Relaxed point defects in PbS2 (I4/mcm)

Each is one defect in a periodic cell, named by the atoms that it adds and removes. Nearby atoms may have rearranged, and its site needn't be the most stable one. Unless it was free, the lattice is the bulk crystal's, which may come from another functional.

One interstitial As atom (AsPb16S32, charge -1), loosely relaxed in r2SCAN:
49
Lattice="6.1527 6.1527 -7.552 6.1527 6.1527 7.552 6.1527 -6.1527 -7.552" pbc="T T T"
S 13.039 2.354 -11.447
S 9.927 0.841 -11.333
Pb 9.221 3.152 -9.46
Pb 9.3 -2.845 -9.332
Pb 12.445 0.202 -9.328
Pb 15.189 3.024 -9.289
S 10.138 -0.489 -7.758
S 8.628 0.921 -7.712
S 15.892 5.263 -7.664
S 11.429 2.49 -7.597
S 6.818 3.841 -7.592
S 12.847 3.957 -7.57
S 9.894 5.508 -7.462
S 7.518 -2.006 -7.026
Pb 6.097 0.013 -5.653
Pb 12.387 0.184 -5.708
Pb 9.312 3.069 -5.66
Pb 12.224 6.082 -5.687
Pb 6.224 6.05 -5.532
S 11.533 3.816 -4.002
S 5.406 -2.359 -3.935
S 13.012 2.389 -3.914
S 8.428 -0.719 -3.78
S 3.744 0.778 -3.812
S 14.652 5.497 -3.76
S 9.86 0.768 -3.693
S 6.798 2.387 -3.717
S 5.335 3.837 -3.653
S 8.516 5.364 -3.731
S 9.966 6.82 -3.663
S 13.003 8.584 -3.73
Pb 6.108 -0.039 -1.937
Pb 8.888 2.947 -1.895
Pb 12.48 6.469 -1.948
As 12.039 3.482 -0.755
S 10.46 4.978 -0.15
S 8.265 0.565 -0.105
S 5.403 2.392 -0.1
S 11.52 8.517 -0.08
S 6.835 3.891 -0.041
S 8.316 7.044 0.138
S 2.261 0.796 0.169
S 11.223 1.732 0.249
Pb 9.247 3.047 1.866
Pb 9.13 9.131 1.894
Pb 3.282 2.885 2.069
S 8.442 5.463 3.684
S 5.375 3.866 3.942
Pb 6.086 6.07 5.677
